Relaxed crystal structures

NiW2O7 (C2/m), relaxed in r2SCAN+U+rVV10:
{"group": "C2/m", "cell": {"a": 10.025, "b": 9.843, "c": 3.004, "beta": 90.64}, "sites": [["Ni", "2a", 0, 0, 0], ["W", "4i", 0.3144, 0, 0.6083], ["O", "2d", 0, 0.5, 0.5], ["O", "4i", 0.1282, 0, 0.5001], ["O", "8j", 0.1824, 0.3703, 0.9764]]}

NiW2O7 (C2/c), relaxed in r2SCAN+U+rVV10:
{"group": "C2/c", "cell": {"a": 16.558, "b": 4.905, "c": 5.501, "beta": 90.87}, "sites": [["Ni", "4c", 0.25, 0.25, 0], ["W", "8f", 0.395, 0.249, 0.6451], ["O", "8f", 0.2955, 0.4054, 0.6854], ["O", "8f", 0.3612, 0.0641, -0.0081], ["O", "8f", 0.4261, 0.564, 0.8908], ["O", "4e", 0.5, 0.1276, 0.75]]}

NiW2O7 (Pnna), relaxed in r2SCAN+U+rVV10:
{"group": "Pnna", "cell": {"a": 5.571, "b": 16.746, "c": 4.819}, "sites": [["Ni", "4d", 0.4986, 0.25, 0.25], ["W", "8e", 0.155, 0.1036, 0.254], ["O", "8e", 0.2035, 0.1971, 0.4433], ["O", "8e", 0.4862, 0.142, 0.0472], ["O", "8e", 0.4083, 0.0692, 0.5541], ["O", "4c", 0.25, 0, 0.1174]]}

NiW2O7 (P1), relaxed in r2SCAN+U+rVV10:
{"group": "P1", "cell": {"a": 7.675, "b": 10.056, "c": 11.186, "alpha": 66.87, "beta": 80.63, "gamma": 78.86}, "sites": [["Ni", "1a", 0, 0, 0], ["Ni", "1a", 0.1065, 0.2811, 0.2863], ["Ni", "1a", 0.3518, 0.8756, 0.6433], ["Ni", "1a", 0.4999, 0.997, 0.0023], ["Ni", "1a", 0.6061, 0.2805, 0.2867], ["Ni", "1a", 0.8573, 0.8789, 0.6435], ["W", "1a", 0.0248, 0.6499, 0.2863], ["W", "1a", 0.0322, 0.1216, 0.6447], ["W", "1a", 0.3142, 0.74, 0.0091], ["W", "1a", 0.3823, 0.3529, 0.0323], ["W", "1a", 0.4303, 0.034, 0.2795], ["W", "1a", 0.4747, 0.5007, 0.6638], ["W", "1a", 0.525, 0.6498, 0.2861], ["W", "1a", 0.535, 0.1149, 0.6452], ["W", "1a", 0.814, 0.7408, 0.0096], ["W", "1a", 0.8821, 0.3531, 0.0325], ["W", "1a", 0.9306, 0.034, 0.2793], ["W", "1a", 0.977, 0.4962, 0.6645], ["O", "1a", 0.0147, 0.0903, 0.8195], ["O", "1a", 0.0552, 0.7277, 0.0572], ["O", "1a", 0.0649, 0.48, 0.2747], ["O", "1a", 0.0749, 0.2044, 0.4677], ["O", "1a", 0.0926, 0.9269, 0.6572], ["O", "1a", 0.1409, 0.3534, 0.0555], ["O", "1a", 0.1692, 0.0637, 0.2625], ["O", "1a", 0.2082, 0.4592, 0.6776], ["O", "1a", 0.2631, 0.9216, 0.0181], ["O", "1a", 0.2737, 0.6789, 0.2451], ["O", "1a", 0.2961, 0.1061, 0.6482], ["O", "1a", 0.3399, 0.7824, 0.845], ["O", "1a", 0.3521, 0.5314, 0.0615], ["O", "1a", 0.3606, 0.6785, 0.6469], ["O", "1a", 0.3745, 0.2506, 0.2408], ["O", "1a", 0.3966, 0.9529, 0.4462], ["O", "1a", 0.4244, 0.4169, 0.8589], ["O", "1a", 0.4423, 0.1549, 0.0656], ["O", "1a", 0.4753, 0.8774, 0.2253], ["O", "1a", 0.5017, 0.6053, 0.4546], ["O", "1a", 0.5145, 0.3299, 0.6352], ["O", "1a", 0.5201, 0.0762, 0.8214], ["O", "1a", 0.5545, 0.7284, 0.0585], ["O", "1a", 0.5641, 0.4792, 0.2761], ["O", "1a", 0.5688, 0.2, 0.4676], ["O", "1a", 0.5904, 0.9209, 0.6531], ["O", "1a", 0.641, 0.3528, 0.0559], ["O", "1a", 0.6691, 0.0628, 0.2632], ["O", "1a", 0.6931, 0.5183, 0.6781], ["O", "1a", 0.7652, 0.9219, 0.0193], ["O", "1a", 0.7738, 0.6789, 0.2442], ["O", "1a", 0.8, 0.0934, 0.6454], ["O", "1a", 0.8365, 0.785, 0.8454], ["O", "1a", 0.8512, 0.5318, 0.0605], ["O", "1a", 0.8743, 0.251, 0.2414], ["O", "1a", 0.8985, 0.9546, 0.4462], ["O", "1a", 0.9239, 0.4146, 0.8591], ["O", "1a", 0.9268, 0.681, 0.6507], ["O", "1a", 0.9424, 0.1546, 0.0669], ["O", "1a", 0.9532, 0.3373, 0.6298], ["O", "1a", 0.9755, 0.8766, 0.2264], ["O", "1a", 0.9989, 0.6042, 0.4548]]}

NiW2O7 (Pa-3), relaxed in r2SCAN+U+rVV10:
{"group": "Pa-3", "cell": {"a": 8.738}, "sites": [["Ni", "4a", 0, 0, 0], ["W", "8c", 0.375, 0.375, 0.375], ["O", "4b", 0.5, 0.5, 0.5], ["O", "24d", 0.4353, 0.1846, 0.3779]]}

NiW2O7 (P1), relaxed in r2SCAN+U+rVV10:
{"group": "P1", "cell": {"a": 7.411, "b": 10.103, "c": 4.975, "alpha": 76.21, "beta": 90.17, "gamma": 40.21}, "sites": [["Ni", "1a", 0, 0.914, 0.293], ["Ni", "1a", -0.0099, 0.0843, 0.7269], ["W", "1a", 0.0111, 0.5012, 0.0182], ["W", "1a", 0.4745, 0.9094, 0.3], ["W", "1a", 0.5162, 0.0914, 0.7212], ["W", "1a", 0.5376, 0.4878, 0.0296], ["O", "1a", 0.2321, 0.7837, 0.0159], ["O", "1a", 0.2387, 0.9324, 0.4475], ["O", "1a", 0.2721, 0.0643, 0.9122], ["O", "1a", 0.279, 0.1928, 0.3394], ["O", "1a", 0.232, 0.3603, 0.7399], ["O", "1a", 0.2419, 0.497, 0.13], ["O", "1a", 0.2685, 0.6408, 0.6335], ["O", "1a", 0.7468, 0.221, 0.9921], ["O", "1a", 0.7503, 0.0674, 0.5656], ["O", "1a", 0.7194, 0.9352, 0.1096], ["O", "1a", 0.7122, 0.8064, 0.686], ["O", "1a", 0.7607, 0.6403, 0.2809], ["O", "1a", 0.7663, 0.4939, 0.8998], ["O", "1a", 0.7094, 0.3682, 0.4057]]}

NiW2O7 (Cc), relaxed in r2SCAN+U+rVV10:
{"group": "Cc", "cell": {"a": 11.982, "b": 5.021, "c": 7.353, "beta": 93.51}, "sites": [["Ni", "4a", 0, 0.0103, 0], ["W", "4a", 0.0866, 0.4874, 0.3095], ["W", "4a", 0.2975, 0.0208, 0.9475], ["O", "4a", 0.0092, 0.1859, 0.2509], ["O", "4a", 0.0777, 0.3519, 0.5882], ["O", "4a", 0.1466, 0.18, 0.9338], ["O", "4a", 0.2194, 0.3244, 0.3307], ["O", "4a", 0.2873, 0.1207, 0.6689], ["O", "4a", 0.3594, 0.3218, 0.0119], ["O", "4a", 0.4378, 0.1436, 0.3895]]}

NiW2O7 (P21), relaxed in r2SCAN+U+rVV10:
{"group": "P2_1", "cell": {"a": 4.933, "b": 4.509, "c": 10.225, "beta": 103.6}, "sites": [["Ni", "2a", 0.2235, 0.25, 0.4431], ["W", "2a", 0.9417, 0.2795, 0.8609], ["W", "2a", 0.6345, 0.2713, 0.2874], ["O", "2a", 0.8597, -0.0089, -0.0009], ["O", "2a", 0.385, -0.016, 0.1546], ["O", "2a", 0.9605, -0.0008, 0.2758], ["O", "2a", 0.5597, 0.018, 0.418], ["O", "2a", 0.2269, -0.0052, 0.8435], ["O", "2a", 0.6839, -0.0066, 0.7243], ["O", "2a", 0.1328, 0.9832, 0.5804]]}

NiW2O7 (P-1), relaxed in r2SCAN+U+rVV10:
{"group": "P-1", "cell": {"a": 7.249, "b": 39.84, "c": 4.965, "alpha": 90.01, "beta": 89.91, "gamma": 38.72}, "sites": [["Ni", "2i", -0.0025, 0.0488, 0.25], ["Ni", "2i", -0.0065, 0.0941, 0.7488], ["Ni", "2i", -0.014, 0.1925, 0.2511], ["Ni", "2i", -0.0033, 0.2336, 0.7556], ["W", "2i", 0.9523, 0.3476, 0.2601], ["W", "2i", 1.0259, 0.4353, 0.7401], ["W", "2i", 0.4981, 0.0458, 0.249], ["W", "2i", 0.4964, 0.0963, 0.749], ["W", "2i", 0.493, 0.1883, 0.2454], ["W", "2i", 0.4843, 0.2399, 0.7502], ["W", "2i", 0.5454, 0.3281, 0.2632], ["W", "2i", 0.4348, 0.4557, 0.7464], ["O", "2i", 0.2499, 0.7339, 0.907], ["O", "2i", 0.2523, 0.7696, 0.4007], ["O", "2i", 0.2887, 0.8022, 0.9319], ["O", "2i", 0.2949, 0.8315, 0.434], ["O", "2i", 0.2472, 0.877, 0.9033], ["O", "2i", 0.2457, 0.9117, 0.4034], ["O", "2i", 0.2809, 0.9451, 0.9331], ["O", "2i", 0.2803, 0.9758, 0.4331], ["O", "2i", 0.2403, 0.0196, 0.9027], ["O", "2i", 0.2374, 0.0546, 0.4037], ["O", "2i", 0.2755, 0.0869, 0.9323], ["O", "2i", 0.2738, 0.1182, 0.4332], ["O", "2i", 0.2365, 0.1609, 0.9081], ["O", "2i", 0.2353, 0.1967, 0.4029], ["O", "2i", 0.2721, 0.2285, 0.9295], ["O", "2i", 0.2537, 0.2653, 0.4286], ["O", "2i", 0.2229, 0.3026, 0.9203], ["O", "2i", 0.2388, 0.3368, 0.3596], ["O", "2i", 0.2494, 0.3775, 0.9448], ["O", "2i", 0.2378, 0.4035, 0.4347], ["O", "2i", 0.2418, 0.4456, 0.8609], ["O", "2i", 0.238, 0.4903, 0.4415], ["O", "2i", 0.2445, 0.513, 0.948], ["O", "2i", 0.2569, 0.555, 0.3537], ["O", "2i", 0.268, 0.5944, 0.9395], ["O", "2i", 0.2678, 0.6188, 0.4407], ["O", "2i", 0.2473, 0.6647, 0.8688], ["O", "2i", 0.2824, 0.6972, 0.4232]]}

NiW2O7 (P-1), relaxed in r2SCAN+U+rVV10:
{"group": "P-1", "cell": {"a": 7.157, "b": 39.845, "c": 4.991, "alpha": 90.15, "beta": 90.09, "gamma": 39.14}, "sites": [["Ni", "2i", 0.9976, 0.0483, 0.2516], ["Ni", "2i", 0.9982, 0.092, 0.7503], ["Ni", "2i", 0.9838, 0.1936, 0.2519], ["Ni", "2i", 0.504, 0.2314, 0.7458], ["W", "2i", 0.0485, 0.3269, 0.2336], ["W", "2i", -0.0613, 0.4579, 0.7553], ["W", "2i", 0.5016, 0.0454, 0.2496], ["W", "2i", 0.485, 0.0976, 0.7503], ["W", "2i", 0.5321, 0.1842, 0.2443], ["W", "2i", 0.9415, 0.2443, 0.7427], ["W", "2i", 0.4421, 0.3497, 0.2376], ["W", "2i", 0.5469, 0.4339, 0.7571], ["O", "2i", 0.2617, 0.7296, 0.936], ["O", "2i", 0.2286, 0.77, 0.401], ["O", "2i", 0.283, 0.8047, 0.9055], ["O", "2i", 0.276, 0.8377, 0.4385], ["O", "2i", 0.2479, 0.8787, 0.9059], ["O", "2i", 0.2463, 0.9126, 0.403], ["O", "2i", 0.2857, 0.9442, 0.9325], ["O", "2i", 0.2825, 0.9752, 0.4333], ["O", "2i", 0.242, 0.0188, 0.9046], ["O", "2i", 0.239, 0.0539, 0.4023], ["O", "2i", 0.2728, 0.087, 0.9325], ["O", "2i", 0.2697, 0.1187, 0.4346], ["O", "2i", 0.2283, 0.1625, 0.904], ["O", "2i", 0.2215, 0.2012, 0.4184], ["O", "2i", 0.2558, 0.2256, 0.9181], ["O", "2i", 0.2539, 0.2654, 0.4041], ["O", "2i", 0.2266, 0.3008, 0.925], ["O", "2i", 0.2543, 0.3355, 0.3684], ["O", "2i", 0.2246, 0.3831, 0.9422], ["O", "2i", 0.2292, 0.4067, 0.4399], ["O", "2i", 0.2471, 0.4453, 0.8532], ["O", "2i", 0.2587, 0.4857, 0.4467], ["O", "2i", 0.2664, 0.5085, 0.9436], ["O", "2i", 0.256, 0.5539, 0.3633], ["O", "2i", 0.2484, 0.598, 0.9387], ["O", "2i", 0.2438, 0.623, 0.4453], ["O", "2i", 0.2631, 0.6616, 0.8623], ["O", "2i", 0.2761, 0.6953, 0.4224]]}

NiW2O7 (Pnma), relaxed in r2SCAN+U+rVV10:
{"group": "Pnma", "cell": {"a": 5.488, "b": 16.764, "c": 4.908}, "sites": [["Ni", "4a", 0, 0, 0], ["W", "8d", 0.6424, 0.143, -0.0009], ["O", "8d", 0.6818, 0.0443, 0.1553], ["O", "8d", 0.9859, 0.111, 0.8142], ["O", "8d", 0.8865, 0.1725, 0.3095], ["O", "4c", 0.7196, 0.25, 0.8861]]}

NiWO4 (Pc), relaxed in r2SCAN+U+rVV10:
{"group": "Pc", "cell": {"a": 6.012, "b": 4.649, "c": 5.624, "beta": 123.66}, "sites": [["Ni", "2a", 0, 0.2501, 0], ["W", "2a", 0.4949, 0.2469, 0.9516], ["O", "2a", 0.1747, 0.4381, 0.8129], ["O", "2a", 0.8122, 0.0551, 0.1929], ["O", "2a", 0.3514, 0.0319, 0.1694], ["O", "2a", 0.6389, 0.4723, 0.8032]]}

NiW2O7 (P2/c), relaxed in r2SCAN+U+rVV10:
{"group": "P2/n", "cell": {"a": 7.191, "b": 4.969, "c": 12.416, "beta": 93.67}, "sites": [["Ni", "4g", 0.088, 0.7508, 0.9603], ["W", "4g", 0.5975, 0.7544, 0.9467], ["W", "4g", 0.4929, 0.2604, 0.7312], ["O", "2e", 0.75, 0.3609, 0.75], ["O", "2f", 0.75, 0.8803, 0.25], ["O", "4g", 0.5942, 0.9196, 0.8206], ["O", "4g", 0.4724, 0.4281, 0.9006], ["O", "4g", 0.3415, 0.9286, 0.9698], ["O", "4g", 0.1766, 0.4005, 0.0341], ["O", "4g", 0.0251, 0.9117, 0.1069], ["O", "4g", 0.9107, 0.4318, 0.1813]]}

NiW2O7 (P-1), relaxed in r2SCAN+U+rVV10:
{"group": "P-1", "cell": {"a": 4.964, "b": 7.216, "c": 12.489, "alpha": 94.29, "beta": 90.11, "gamma": 90.24}, "sites": [["Ni", "2i", 0.2453, 0.3716, 0.3173], ["Ni", "2i", 0.2519, 0.8048, 0.5993], ["W", "2i", 0.2464, 0.3137, 0.5923], ["W", "2i", 0.2499, 0.8831, 0.304], ["W", "2i", 0.256, 0.2186, 0.9124], ["W", "2i", 0.2644, 0.7048, 0.8718], ["O", "2i", 0.0616, 0.2044, 0.0295], ["O", "2i", 0.0682, 0.0577, 0.6114], ["O", "2i", 0.0704, 0.6263, 0.3266], ["O", "2i", 0.0805, 0.8763, 0.1786], ["O", "2i", 0.093, 0.7438, 0.7477], ["O", "2i", 0.0928, 0.3181, 0.4627], ["O", "2i", 0.1303, 0.4651, 0.8874], ["O", "2i", 0.3563, 0.9707, 0.8912], ["O", "2i", 0.4018, 0.1094, 0.3243], ["O", "2i", 0.4026, 0.5399, 0.6086], ["O", "2i", 0.4237, 0.3696, 0.1781], ["O", "2i", 0.4288, 0.2447, 0.7458], ["O", "2i", 0.4342, 0.817, 0.4482], ["O", "2i", 0.4369, 0.7016, 0.0254]]}
